Relaxed structures from a DFT study of the reaction B-O + NH3 → B-NH2 + H-O of one molecule with one B-O bond in borosilicate glass with four B to 15 Si (modelled as Si30B8O72)

They can include metastable forms, forms that only their symmetry keeps from distorting, and reference structures, such as a clean host or a free molecule. Many lattices were held, and may come from another functional. Learned potentials proposed many of the starting structures, and made any amorphous part.

A cell of the film with the gas or its products, at a minimum along the reaction's path (8 B, 3 H, 1 N, 72 O and 30 Si atoms), relaxed in r2SCAN+rVV10:
114
Lattice="11.5515 0.1572 -0.0974 0.1577 11.8172 0.1142 -0.0971 0.1138 11.9483" pbc="T T T"
O 3.371 4.479 0.183
B 3.502 5.834 0.246
Si 1.032 6.893 0.276
Si 0.208 3.92 0.352
B 1.598 10.549 0.427
Si 8.75 11.123 0.449
O 7.404 10.254 0.503
O 0.296 10.888 0.633
O 7.129 4.617 0.675
O 2.534 6.608 0.83
O 8.306 0.803 0.911
O 4.893 9.68 0.903
O 0.124 7.609 1.415
O 2.277 9.81 1.354
O 9.797 10.423 1.472
B 11.1 10.788 1.646
Si 3.747 10.104 1.941
O 0.365 3.871 1.962
Si 6.893 4.226 2.221
O 3.824 11.715 2.196
Si 7.651 1.222 2.332
O 6.137 0.675 2.415
O 7.623 2.81 2.529
O 5.301 4.165 2.509
Si 11.295 7.29 2.834
O 9.822 6.633 2.871
O 11.626 10.948 2.894
Si 4.684 0.623 3.113
O 2.718 4.241 3.148
O 7.576 5.335 3.144
Si 1.12 4.457 3.301
O 0.855 6.058 3.382
O 3.972 9.361 3.365
O 8.574 0.53 3.47
O 4.108 2.054 3.506
Si 4.159 3.667 3.544
Si 8.977 5.671 3.871
O 11.303 8.534 3.86
H 10.53 1.83 4.168
O 9.786 4.332 4.211
Si 11.211 10.092 4.215
O 4.944 11.507 4.547
O 0.589 3.762 4.64
O 9.73 10.509 4.726
B 8.929 11.614 4.713
Si 4.373 10.007 4.808
O 4.56 4.121 5.031
N 10.574 2.187 5.125
B 10.806 3.815 5.09
O 8.587 6.489 5.215
O 5.549 9.149 5.488
O 0.691 10.339 5.471
H 11.361 1.734 5.601
H 9.703 1.934 5.599
O 3.038 10.085 5.721
O 8.23 0.261 5.769
B 1.899 10.827 5.844
O 1.756 0.285 6.258
O 6.675 4.968 6.303
Si 5.362 4.069 6.424
O 10.663 4.219 6.456
Si 7.745 6.146 6.554
O 5.863 2.564 6.765
Si 6.323 8.911 6.889
O 6.914 7.438 6.99
O 7.592 9.898 7.085
O 4.234 0.541 7.17
Si 8.101 11.397 7.336
Si 2.691 0.97 7.398
O 2.541 2.576 7.354
O 1.739 5.064 7.549
O 4.328 4.528 7.583
Si 10.291 5.088 7.733
O 8.784 5.686 7.695
Si 5.505 1.355 7.763
O 6.772 0.404 7.946
O 11.29 6.372 7.923
Si 2.858 4.021 8.035
B 1.094 6.173 8.019
O 5.204 9.138 8.029
O 9.4 11.533 8.282
O 1.826 7.228 8.487
O 2.223 0.424 8.839
O 1.257 9.799 9.027
O 10.417 4.183 9.081
O 5.087 1.883 9.229
O 5.444 7.011 9.523
Si 4.956 8.563 9.511
Si 9.739 0.336 9.586
O 11.338 0.259 9.611
O 2.784 3.937 9.643
Si 1.861 8.399 9.589
Si 1.394 11.255 9.745
O 9.347 1.883 9.761
O 3.411 8.687 9.93
Si 9.554 3.421 10.208
O 8.075 4.047 10.3
O 5.625 4.845 10.405
B 5.189 6.125 10.517
O 5.879 9.418 10.508
Si 5.065 1.6 10.823
O 1.038 7.97 10.924
O 9.208 11.31 10.89
Si 2.741 3.414 11.166
Si 6.755 4.022 11.204
O 2.081 11.032 11.201
O 5.458 11.88 11.308
O 3.629 2.088 11.377
O 6.231 2.512 11.479
O 1.227 3.083 11.6
O 4.462 6.575 11.601
O 10.254 3.595 11.669
O 0.278 5.579 11.796
Si 5.842 10.383 11.784

A cell of the film with the gas or its products, at a minimum along the reaction's path (8 B, 3 H, 1 N, 72 O and 30 Si atoms), relaxed in r2SCAN+rVV10:
114
Lattice="11.5515 0.1572 -0.0974 0.1577 11.8172 0.1142 -0.0971 0.1138 11.9483" pbc="T T T"
O 3.462 4.315 0.111
O 7.499 10.254 0.095
B 3.638 5.672 0.195
Si 8.804 11.177 0.249
B 1.749 10.366 0.257
Si 0.214 3.89 0.405
Si 1.107 6.813 0.36
O 0.413 10.596 0.405
O 7.332 4.412 0.668
O 2.661 6.487 0.704
O 8.275 0.77 0.862
O 5.145 9.579 1.058
O 2.478 9.736 1.225
O 9.84 10.389 1.214
B 11.177 10.577 1.409
O 0.358 7.442 1.655
Si 3.886 10.077 1.928
O 0.516 3.798 1.993
O 3.953 11.701 2.085
Si 7.132 4.154 2.245
Si 7.762 1.111 2.363
O 6.276 0.522 2.561
O 7.742 2.699 2.64
O 5.562 4.287 2.566
O 0.166 10.503 2.749
O 2.982 4.421 2.907
Si 4.741 0.647 3.047
O 7.901 5.288 3.049
Si 11.561 7.184 3.101
O 4.245 2.144 3.219
Si 1.408 4.297 3.278
O 10.011 6.747 3.252
O 8.796 0.378 3.372
Si 4.331 3.733 3.441
O 4.004 9.415 3.405
O 0.941 5.804 3.664
Si 9.044 5.75 4.068
Si 11.396 10.025 4.104
O 0.231 8.305 4.163
H 10.385 1.895 4.404
O 1.373 3.272 4.505
O 9.85 10.25 4.525
O 9.882 4.457 4.566
B 9.047 11.354 4.564
O 4.756 11.668 4.56
Si 4.327 10.129 4.833
H 0.587 2.804 4.87
O 4.594 4.036 4.996
N 10.558 2.296 5.319
O 8.328 6.463 5.318
O 0.704 10.688 5.284
B 10.054 3.595 5.621
O 5.552 9.419 5.588
O 2.973 10.112 5.718
B 1.94 11.011 5.736
O 8.359 11.651 5.686
H 10.678 1.603 6.046
O 1.954 0.461 6.101
O 5.927 5.843 6.349
Si 4.929 4.585 6.466
Si 7.38 6.496 6.627
O 9.841 3.947 6.918
O 7.232 8.037 7.037
O 4.398 1.05 7.101
Si 6.185 9.247 7.065
O 3.545 4.977 7.214
Si 8.004 11.743 7.247
Si 2.796 1.064 7.338
O 7.051 1.306 7.343
O 5.619 3.417 7.338
O 2.329 2.589 7.542
O 7.001 10.531 7.614
O 0.973 4.797 7.714
Si 5.623 1.876 7.784
O 8.124 5.712 7.825
O 10.684 6.388 7.767
Si 2.416 4.129 8.003
Si 9.627 5.157 7.967
O 4.943 8.911 8.039
B 0.469 6.022 8.056
O 9.343 11.809 8.152
O 2.45 0.148 8.627
O 1.291 6.961 8.586
O 1.421 9.549 8.922
Si 9.959 0.434 9.397
O 5.465 1.739 9.377
O 9.87 4.615 9.464
O 5.58 6.829 9.53
Si 4.834 8.28 9.516
Si 1.571 11.039 9.55
O 0.094 11.64 9.505
O 10.066 2.027 9.592
O 2.731 4.156 9.591
Si 1.718 8.119 9.606
O 3.295 8.038 9.901
Si 9.543 3.327 10.374
O 5.872 4.671 10.38
O 7.96 3.123 10.52
B 5.39 5.93 10.535
O 5.598 9.287 10.5
O 9.331 11.593 10.751
Si 4.936 1.472 10.871
O 3.405 1.967 10.993
Si 2.675 3.402 11.023
O 0.953 7.946 11.041
O 2.226 10.865 11.029
Si 6.712 3.689 11.345
O 5.258 11.752 11.373
O 1.162 3.11 11.494
O 4.688 6.348 11.653
Si 5.828 10.284 11.725
O 5.82 2.428 11.847
O 10.217 3.573 11.838
O 0.253 5.555 11.883

A cell of the film after the reaction (8 B, 3 H, 1 N, 72 O and 30 Si atoms), relaxed in r2SCAN+rVV10:
114
Lattice="11.5515 0.1572 -0.0974 0.1577 11.8172 0.1142 -0.0971 0.1138 11.9483" pbc="T T T"
O 3.468 4.303 0.1
O 7.507 10.265 0.091
B 3.645 5.66 0.191
B 1.753 10.383 0.245
Si 8.807 11.192 0.255
Si 0.225 3.87 0.405
Si 1.111 6.795 0.358
O 0.416 10.605 0.396
O 7.348 4.39 0.675
O 2.668 6.475 0.698
O 8.275 0.776 0.883
O 5.156 9.595 1.063
O 2.489 9.758 1.211
O 9.846 10.4 1.213
B 11.184 10.583 1.403
O 0.362 7.423 1.654
Si 3.892 10.092 1.925
O 0.519 3.78 1.995
O 3.963 11.716 2.092
Si 7.139 4.152 2.253
Si 7.768 1.11 2.387
O 6.285 0.513 2.587
O 5.567 4.293 2.564
O 7.74 2.698 2.667
O 0.182 10.497 2.74
O 2.983 4.408 2.905
O 7.911 5.291 3.049
Si 4.749 0.649 3.064
Si 11.569 7.175 3.103
O 4.266 2.148 3.247
Si 1.409 4.282 3.28
O 10.015 6.757 3.269
O 8.804 0.381 3.396
Si 4.339 3.74 3.446
O 4 9.422 3.399
O 0.94 5.788 3.666
Si 9.043 5.758 4.077
Si 11.404 10.014 4.091
O 0.262 8.3 4.155
H 10.364 1.899 4.429
O 1.373 3.257 4.506
O 9.85 10.216 4.487
O 9.882 4.468 4.58
B 9.053 11.321 4.561
O 4.749 11.666 4.572
Si 4.314 10.127 4.833
H 0.583 2.803 4.879
O 4.603 4.064 4.996
N 10.544 2.305 5.34
O 8.316 6.469 5.323
O 0.685 10.694 5.282
B 10.047 3.607 5.638
O 5.531 9.415 5.598
O 2.952 10.109 5.707
B 1.925 11.016 5.724
O 8.366 11.577 5.692
O 1.951 0.468 6.076
H 10.657 1.614 6.071
O 5.92 5.863 6.37
Si 4.927 4.6 6.473
Si 7.376 6.514 6.637
O 9.83 3.964 6.933
O 7.231 8.058 7.041
O 4.385 1.07 7.096
Si 6.167 9.254 7.075
O 3.536 4.978 7.214
Si 7.985 11.738 7.238
Si 2.782 1.071 7.322
O 7.04 1.315 7.272
O 5.615 3.43 7.343
O 2.307 2.592 7.536
O 6.961 10.55 7.63
O 0.96 4.803 7.696
Si 5.626 1.881 7.763
O 8.122 5.737 7.838
O 10.682 6.404 7.783
Si 2.399 4.132 7.994
Si 9.622 5.175 7.981
O 4.93 8.906 8.05
B 0.469 6.028 8.054
O 9.312 11.818 8.16
O 2.433 0.143 8.6
O 1.304 6.953 8.586
O 1.42 9.539 8.925
Si 9.952 0.444 9.39
O 5.508 1.724 9.358
O 9.862 4.63 9.478
O 5.579 6.824 9.533
Si 4.832 8.273 9.527
Si 1.561 11.037 9.535
O 0.079 11.627 9.483
O 10.081 2.039 9.568
O 2.703 4.165 9.584
Si 1.72 8.112 9.611
O 3.295 8.036 9.92
Si 9.552 3.326 10.37
O 5.897 4.67 10.382
O 7.971 3.105 10.523
B 5.402 5.923 10.539
O 5.607 9.272 10.51
Si 4.951 1.468 10.845
O 9.333 11.626 10.761
O 3.42 1.969 10.943
Si 2.677 3.395 11.009
O 0.948 7.929 11.04
O 2.222 10.882 11.014
Si 6.725 3.677 11.348
O 5.258 11.747 11.35
O 1.175 3.083 11.502
O 4.699 6.334 11.659
Si 5.836 10.286 11.722
O 5.822 2.42 11.836
O 10.229 3.554 11.835
O 0.265 5.533 11.881

A cell of the film with the gas or its products, at a minimum along the reaction's path (8 B, 3 H, 1 N, 72 O and 30 Si atoms), relaxed in r2SCAN+rVV10:
114
Lattice="11.5515 0.1572 -0.0974 0.1577 11.8172 0.1142 -0.0971 0.1138 11.9483" pbc="T T T"
O 3.373 4.487 0.193
B 3.496 5.841 0.259
Si 1.025 6.895 0.298
Si 0.198 3.924 0.37
B 1.588 10.555 0.426
Si 8.743 11.117 0.447
O 7.399 10.246 0.503
O 0.283 10.881 0.632
O 7.105 4.631 0.693
O 8.299 0.798 0.908
O 2.527 6.608 0.851
O 4.891 9.677 0.92
O 2.271 9.812 1.347
O 0.123 7.605 1.445
O 9.786 10.414 1.471
B 11.089 10.773 1.645
Si 3.736 10.101 1.948
O 0.348 3.879 1.981
Si 6.884 4.226 2.237
O 3.813 11.71 2.207
Si 7.643 1.22 2.328
O 6.128 0.676 2.405
O 7.619 2.808 2.526
O 5.294 4.16 2.537
O 9.821 6.619 2.89
Si 11.291 7.282 2.862
O 11.618 10.928 2.892
Si 4.682 0.615 3.115
O 2.706 4.227 3.159
O 7.572 5.326 3.165
Si 1.11 4.449 3.322
O 0.851 6.052 3.418
O 3.949 9.356 3.374
O 8.563 0.525 3.467
O 4.105 2.043 3.52
Si 4.147 3.656 3.563
Si 8.971 5.665 3.893
O 11.289 8.527 3.887
H 10.527 1.82 4.195
O 9.775 4.326 4.243
Si 11.202 10.089 4.223
O 4.961 11.492 4.543
O 0.579 3.743 4.655
O 9.724 10.517 4.736
B 8.917 11.617 4.715
Si 4.367 10.002 4.812
B 10.798 3.804 5.114
O 4.53 4.102 5.056
N 10.561 2.177 5.152
O 8.579 6.492 5.231
O 5.535 9.133 5.494
O 0.688 10.346 5.471
H 11.345 1.723 5.634
H 9.687 1.923 5.618
O 3.036 10.103 5.729
O 8.21 0.265 5.767
B 1.893 10.842 5.842
O 1.743 0.304 6.248
O 6.647 4.987 6.297
Si 5.346 4.074 6.441
O 10.669 4.211 6.48
Si 7.732 6.147 6.566
O 5.873 2.581 6.796
Si 6.313 8.911 6.896
O 6.912 7.442 7.015
O 7.582 9.9 7.081
O 4.219 0.572 7.157
Si 8.084 11.402 7.336
Si 2.674 0.985 7.394
O 2.512 2.589 7.367
O 4.312 4.532 7.601
O 1.723 5.077 7.567
Si 10.278 5.082 7.75
O 8.766 5.666 7.703
Si 5.492 1.362 7.774
O 6.749 0.396 7.949
O 11.267 6.375 7.941
B 1.072 6.182 8.036
O 5.191 9.15 8.031
Si 2.838 4.03 8.05
O 9.384 11.551 8.28
O 1.798 7.241 8.503
O 2.21 0.416 8.827
O 1.215 9.805 9.05
O 10.408 4.182 9.101
O 5.071 1.875 9.244
O 5.417 7.024 9.525
Si 4.934 8.577 9.513
Si 9.722 0.347 9.588
O 11.323 0.288 9.608
Si 1.836 8.41 9.605
O 2.767 3.938 9.658
Si 1.373 11.268 9.749
O 9.315 1.89 9.778
O 3.388 8.707 9.929
Si 9.54 3.426 10.228
O 8.069 4.067 10.325
O 5.618 4.864 10.413
B 5.173 6.141 10.523
O 5.857 9.43 10.511
Si 5.057 1.605 10.839
O 1.029 7.975 10.949
O 9.201 11.306 10.888
Si 2.734 3.42 11.183
Si 6.742 4.038 11.219
O 2.067 11.055 11.203
O 5.454 11.888 11.335
O 3.622 2.094 11.394
O 6.222 2.526 11.485
O 1.222 3.089 11.626
O 4.448 6.591 11.609
O 10.247 3.593 11.686
O 0.268 5.583 11.813
Si 5.832 10.385 11.795

A cell of the film with the gas or its products, at a minimum along the reaction's path (8 B, 3 H, 1 N, 72 O and 30 Si atoms), relaxed in r2SCAN+rVV10:
114
Lattice="11.5515 0.1572 -0.0974 0.1577 11.8172 0.1142 -0.0971 0.1138 11.9483" pbc="T T T"
O 10.213 3.532 -0.042
O 7.487 10.338 0.133
O 3.399 4.263 0.183
B 3.53 5.629 0.182
Si 1.076 6.86 0.296
Si 8.769 11.288 0.305
Si 0.121 4.014 0.351
B 1.73 10.291 0.367
O 0.408 10.579 0.514
O 7.122 4.458 0.654
O 2.566 6.411 0.766
O 8.19 0.866 0.913
O 5.094 9.539 0.928
O 2.44 9.638 1.341
O 9.802 10.521 1.288
O 0.29 7.557 1.535
B 11.138 10.687 1.503
O 0.5 4.023 1.917
Si 3.905 10.048 1.885
O 3.915 11.682 1.915
Si 6.944 4.228 2.237
Si 7.609 1.162 2.395
O 6.179 0.433 2.575
O 7.407 2.733 2.642
O 5.406 4.519 2.624
O 4.196 2.225 2.846
O 11.634 10.851 2.762
Si 4.616 0.696 2.892
O 7.843 5.262 3.031
O 10.002 6.576 3.004
Si 11.445 7.284 2.962
O 2.86 4.415 3.142
Si 1.273 4.501 3.265
O 8.656 0.538 3.446
Si 4.264 3.721 3.429
O 4.157 9.506 3.395
O 0.969 6.053 3.601
Si 9.169 5.51 3.888
O 11.41 8.55 3.948
O 9.984 4.14 4.122
Si 11.25 10.132 4.163
O 0.769 3.524 4.449
O 4.435 11.891 4.459
B 11.006 3.364 4.619
O 9.766 10.504 4.691
B 8.992 11.631 4.694
Si 4.343 10.308 4.805
O 4.596 3.699 5.001
O 8.711 6.132 5.294
N 10.76 2.238 5.439
O 0.705 10.505 5.387
O 5.697 9.887 5.546
H 9.823 1.891 5.596
O 8.264 0.262 5.739
H 11.508 1.596 5.676
O 3.023 10.071 5.713
B 1.924 10.882 5.822
O 6.286 5.338 6.191
O 1.861 0.311 6.269
O 7.02 7.803 6.281
Si 5.193 4.19 6.417
Si 7.56 6.309 6.412
Si 6.416 9.176 6.803
H 10.304 3.412 6.868
O 4.39 0.776 7.122
O 5.933 2.936 7.111
O 9.587 4.018 7.131
O 3.938 4.664 7.342
Si 2.806 0.935 7.424
O 7.647 10.064 7.375
Si 8.205 11.577 7.385
O 2.418 2.492 7.535
O 1.268 4.823 7.633
Si 5.603 1.563 7.871
O 8.27 6.09 7.85
O 10.904 6.313 7.903
O 5.272 8.929 7.911
O 6.924 0.679 7.957
Si 2.618 4.017 8.025
Si 9.652 5.288 8.11
B 0.699 5.998 8.06
O 9.565 11.797 8.226
O 1.508 6.993 8.53
O 2.5 0.134 8.791
O 1.304 9.636 8.949
O 5.104 1.885 9.365
Si 4.982 8.353 9.384
Si 10.02 0.556 9.503
O 5.554 6.83 9.463
Si 1.816 8.211 9.529
O 10.015 2.166 9.608
O 2.768 4.048 9.635
O 9.723 4.799 9.65
O 3.409 8.335 9.695
Si 1.569 11.064 9.689
O 0.177 11.832 9.764
O 5.754 4.663 10.328
Si 9.436 3.425 10.435
B 5.265 5.927 10.439
O 5.778 9.291 10.414
O 7.862 3.138 10.562
O 9.33 11.736 10.829
Si 4.784 1.462 10.887
O 1.106 7.973 10.978
Si 2.597 3.355 11.089
O 2.232 10.761 11.143
O 3.25 1.884 11.176
Si 6.573 3.699 11.328
O 5.239 11.734 11.252
O 1.042 3.185 11.462
O 4.475 6.349 11.493
Si 5.846 10.291 11.659
O 5.707 2.419 11.823
O 0.157 5.657 11.76

A cell of the film after the reaction (8 B, 3 H, 1 N, 72 O and 30 Si atoms), relaxed in r2SCAN+rVV10:
114
Lattice="11.5515 0.1572 -0.0974 0.1577 11.8172 0.1142 -0.0971 0.1138 11.9483" pbc="T T T"
O 3.394 4.266 0.171
B 3.532 5.631 0.178
O 7.49 10.352 0.161
Si 0.128 4.012 0.341
Si 1.083 6.859 0.29
Si 8.766 11.312 0.325
B 1.728 10.297 0.38
O 0.41 10.6 0.535
O 7.137 4.45 0.652
O 2.572 6.414 0.768
O 8.181 0.888 0.931
O 5.092 9.54 0.927
O 2.438 9.633 1.347
O 9.804 10.551 1.307
O 0.284 7.554 1.522
B 11.141 10.707 1.524
O 0.504 4.021 1.908
Si 3.904 10.046 1.888
O 3.906 11.68 1.914
Si 6.923 4.234 2.233
Si 7.592 1.174 2.412
O 6.164 0.439 2.583
O 5.374 4.522 2.58
O 7.378 2.743 2.662
O 4.173 2.226 2.842
O 11.636 10.856 2.785
Si 4.599 0.698 2.894
Si 11.418 7.276 2.942
O 7.799 5.273 3.047
O 9.985 6.547 2.957
O 2.845 4.418 3.172
Si 1.256 4.503 3.267
Si 4.256 3.725 3.42
O 4.162 9.509 3.399
O 8.639 0.549 3.461
O 0.946 6.056 3.595
Si 9.149 5.508 3.872
O 11.346 8.54 3.927
O 9.944 4.126 4.108
Si 11.235 10.122 4.173
O 0.734 3.527 4.445
O 4.418 11.895 4.462
B 10.972 3.359 4.609
O 9.761 10.522 4.708
B 8.981 11.644 4.709
Si 4.345 10.311 4.81
O 4.636 3.704 4.98
O 8.726 6.161 5.277
N 10.735 2.23 5.427
O 0.707 10.439 5.405
O 5.704 9.903 5.55
H 9.8 1.893 5.613
H 11.486 1.594 5.67
O 3.033 10.058 5.724
O 8.247 0.27 5.755
B 1.917 10.846 5.838
O 6.346 5.285 6.217
O 1.831 0.278 6.284
O 6.972 7.776 6.262
Si 5.231 4.154 6.41
Si 7.582 6.309 6.407
Si 6.419 9.167 6.795
H 10.336 3.446 6.874
O 4.365 0.748 7.121
O 5.948 2.874 7.083
O 9.631 4.075 7.108
O 3.976 4.627 7.338
Si 2.783 0.925 7.421
O 7.682 10.023 7.351
Si 8.199 11.551 7.391
O 2.406 2.488 7.502
O 1.304 4.84 7.618
O 8.318 6.14 7.84
Si 5.588 1.522 7.866
O 10.954 6.343 7.935
O 5.286 8.948 7.921
O 6.887 0.606 7.975
Si 2.637 4.005 8.008
Si 9.691 5.327 8.111
B 0.749 6.014 8.066
O 9.55 11.793 8.238
O 1.573 6.999 8.531
O 2.478 0.161 8.809
O 1.318 9.642 8.95
O 5.092 1.878 9.353
Si 5.003 8.367 9.393
Si 10.009 0.56 9.509
O 5.556 6.836 9.46
Si 1.844 8.224 9.535
O 10.019 2.174 9.588
O 2.777 4.023 9.62
O 9.736 4.81 9.641
O 3.433 8.372 9.72
Si 1.561 11.069 9.701
O 0.159 11.816 9.78
O 5.763 4.67 10.325
Si 9.444 3.433 10.42
B 5.269 5.931 10.435
O 5.815 9.29 10.425
O 7.87 3.147 10.546
O 9.315 11.766 10.845
Si 4.787 1.459 10.88
O 1.118 7.972 10.973
Si 2.6 3.348 11.081
O 3.256 1.88 11.184
O 2.226 10.766 11.153
O 5.245 11.732 11.248
Si 6.583 3.701 11.32
O 1.044 3.179 11.452
O 4.478 6.351 11.49
O 0.171 5.653 11.749
Si 5.856 10.294 11.668
O 5.716 2.419 11.807
O 10.122 3.647 11.892

A cell of the film with the gas or its products, at a minimum along the reaction's path (8 B, 3 H, 1 N, 72 O and 30 Si atoms), relaxed in r2SCAN+rVV10:
114
Lattice="11.3768 0.2237 0.1267 0.2234 11.6565 -0.1698 0.1243 -0.1699 11.7415" pbc="T T T"
O 10.686 2.863 0.148
Si 6.522 5.752 0.449
Si 9.328 6.79 0.424
O 10.174 5.42 0.486
O 5.588 2.49 0.618
Si 11.31 4.282 0.634
O 3.494 4.158 0.835
O 10.74 10.941 0.808
O 7.834 6.513 0.979
Si 6.416 1.201 1.177
O 9.997 7.901 1.386
Si 4.853 3.639 1.518
O 7.881 1.673 1.657
O 5.86 4.898 1.658
O 0.442 3.877 2.039
Si 10.958 11.163 2.395
O 5.611 0.588 2.45
O 1.069 11.464 2.516
O 2.94 0.824 2.564
B 2.402 11.402 2.817
O 4.495 2.929 2.922
Si 9.809 8.448 2.894
O 9.575 3.181 3.042
Si 8.681 1.835 3.055
O 10.762 9.722 3.105
O 9.638 0.536 3.189
Si 4.362 1.313 3.171
O 8.266 8.9 3.155
Si 11.055 3.638 3.516
O 3.011 10.382 3.455
H 2.342 7.716 3.644
H 3.979 7.972 3.714
O 10.208 7.274 3.927
O 0.393 2.202 4.172
O 6.807 6.992 4.242
N 3.102 8.062 4.233
O 7.63 2.04 4.289
Si 7.374 8.511 4.442
O 6.856 4.33 4.452
O 10.99 4.874 4.542
O 6.149 9.534 4.658
B 2.807 9.636 4.668
O 4.417 1.124 4.772
B 7.083 3.086 4.991
Si 10.205 6.167 5.096
H 3.155 7.481 5.079
Si 7.143 5.738 5.222
O 1.479 9.613 5.163
B 3.407 1.687 5.497
O 2.22 1.037 5.616
Si 0.668 1.503 5.604
O 8.727 5.71 5.559
O 3.75 9.95 5.707
O 8.323 8.477 5.762
O 11.198 0.37 5.967
O 3.54 2.966 5.981
Si 5.289 9.802 6.031
Si 0.511 10.32 6.202
O 6.752 2.927 6.311
O 11.004 6.729 6.378
O 10.613 9.573 6.457
O 6.281 5.962 6.58
O 0.374 2.59 6.763
O 5.847 11.114 6.802
O 3.717 6.71 6.943
Si 9.121 9.261 6.924
O 5.591 8.507 6.997
O 8.427 10.687 7.153
O 9.153 2.869 7.299
B 3.907 3.244 7.257
B 3.046 5.592 7.383
Si 5.292 6.969 7.38
O 1.711 5.58 7.536
Si 7.582 2.672 7.662
O 3.8 4.506 7.725
O 1.118 10.495 7.695
Si 11.539 6.191 7.808
Si 7.111 11.334 7.789
Si 10.598 3.26 7.92
O 4.356 2.234 8.065
O 7.229 1.217 8.233
O 10.705 4.853 8.198
O 9.064 8.377 8.285
O 7.172 3.732 8.822
O 2.361 0.755 8.894
O 11.351 7.332 8.944
O 5.402 6.731 8.975
Si 1.97 10.94 8.972
O 3.197 9.928 9.236
O 6.786 10.613 9.197
O 10.801 2.47 9.307
Si 3.644 1.607 9.373
Si 10.058 8.129 9.543
O 4.708 0.686 10.139
B 7.575 3.714 10.128
B 3.897 9.266 10.196
O 10.426 9.541 10.23
O 3.121 2.789 10.314
O 1.057 10.96 10.314
O 3.543 5.4 10.371
Si 4.547 6.663 10.357
O 3.593 7.963 10.442
Si 5.858 11.101 10.416
Si 9.954 2.116 10.639
O 8.503 2.814 10.578
O 9.768 0.515 10.723
O 9.365 7.176 10.651
O 4.928 9.856 10.88
Si 10.923 10.9 10.949
O 7.025 4.615 10.967
Si 2.9 4.138 11.14
O 1.317 4.358 11.354
O 5.553 6.631 11.621
O 6.838 11.564 11.609

A cell of the film with the gas or its products, at a minimum along the reaction's path (8 B, 3 H, 1 N, 72 O and 30 Si atoms), relaxed in r2SCAN+rVV10:
114
Lattice="11.3768 0.2237 0.1267 0.2234 11.6565 -0.1698 0.1243 -0.1699 11.7415" pbc="T T T"
O 10.709 2.862 0.16
O 10.204 5.417 0.522
Si 6.564 5.774 0.487
Si 9.366 6.791 0.462
O 5.598 2.518 0.628
Si 11.338 4.276 0.661
O 10.638 10.898 0.821
O 3.527 4.195 0.878
O 7.874 6.529 1.027
Si 6.401 1.211 1.183
O 10.047 7.905 1.413
Si 4.89 3.67 1.55
O 7.859 1.668 1.697
O 5.914 4.91 1.693
O 0.455 3.843 2.067
O 5.544 0.59 2.415
O 3.153 10.358 2.421
Si 10.926 11.161 2.389
O 1.03 11.525 2.427
B 2.394 11.48 2.4
O 2.859 1.02 2.524
H 2.787 9.502 2.71
Si 9.853 8.446 2.923
O 4.551 2.966 2.963
Si 4.324 1.354 3.143
Si 8.667 1.823 3.089
O 9.577 3.158 3.07
O 10.807 9.727 3.138
O 9.613 0.514 3.218
O 8.307 8.898 3.179
Si 11.061 3.608 3.541
O 10.242 7.264 3.948
H 2.273 7.453 3.947
H 3.941 7.721 4.001
O 0.39 2.164 4.195
O 6.835 6.972 4.247
N 3.018 8.104 4.162
O 7.626 2.021 4.332
Si 7.401 8.488 4.45
O 6.875 4.316 4.473
O 11.001 4.849 4.562
O 4.356 1.051 4.726
O 6.177 9.51 4.692
B 7.08 3.075 5.022
Si 10.227 6.15 5.112
B 2.778 9.139 5.11
Si 7.161 5.725 5.239
O 1.486 9.519 5.312
B 3.385 1.622 5.497
Si 0.662 1.451 5.617
O 8.746 5.699 5.575
O 2.207 0.97 5.667
O 8.347 8.443 5.772
O 3.766 9.829 5.759
O 11.2 0.305 5.96
O 3.544 2.9 5.972
Si 5.331 9.736 6.07
O 6.733 2.925 6.341
Si 0.489 10.299 6.295
O 11.029 6.716 6.39
O 6.291 5.942 6.593
O 10.599 9.556 6.554
O 0.348 2.533 6.774
O 5.806 11.091 6.816
Si 9.091 9.229 6.963
O 3.74 6.73 7.106
O 5.656 8.476 7.055
B 3.892 3.203 7.248
O 8.38 10.652 7.154
O 9.132 2.859 7.336
B 3.064 5.588 7.436
Si 5.333 6.938 7.444
O 1.723 5.561 7.58
Si 7.56 2.664 7.693
O 3.808 4.472 7.695
Si 11.553 6.176 7.823
O 1.099 10.522 7.773
Si 7.078 11.319 7.8
Si 10.59 3.243 7.932
O 4.323 2.201 8.079
O 7.206 1.199 8.24
O 10.711 4.835 8.195
O 9.021 8.341 8.318
O 7.146 3.712 8.863
O 11.338 7.323 8.95
O 2.329 0.77 8.986
O 5.512 6.698 9.035
Si 1.955 10.951 9.058
O 6.766 10.601 9.21
O 10.807 2.465 9.324
O 3.182 9.937 9.294
Si 3.638 1.611 9.415
Si 10.046 8.112 9.556
O 4.705 0.682 10.165
B 7.582 3.723 10.159
B 3.911 9.262 10.227
O 10.405 9.545 10.208
O 3.155 2.8 10.366
O 3.593 5.396 10.389
Si 4.605 6.656 10.386
O 3.639 7.947 10.426
O 1.039 10.944 10.397
Si 5.858 11.099 10.44
O 8.515 2.824 10.602
O 9.76 0.52 10.735
Si 9.962 2.12 10.658
O 9.386 7.169 10.688
O 4.936 9.856 10.913
O 7.068 4.648 10.995
Si 10.882 10.887 10.968
Si 2.935 4.155 11.18
O 1.35 4.367 11.394
O 6.856 11.582 11.608
O 5.582 6.644 11.673
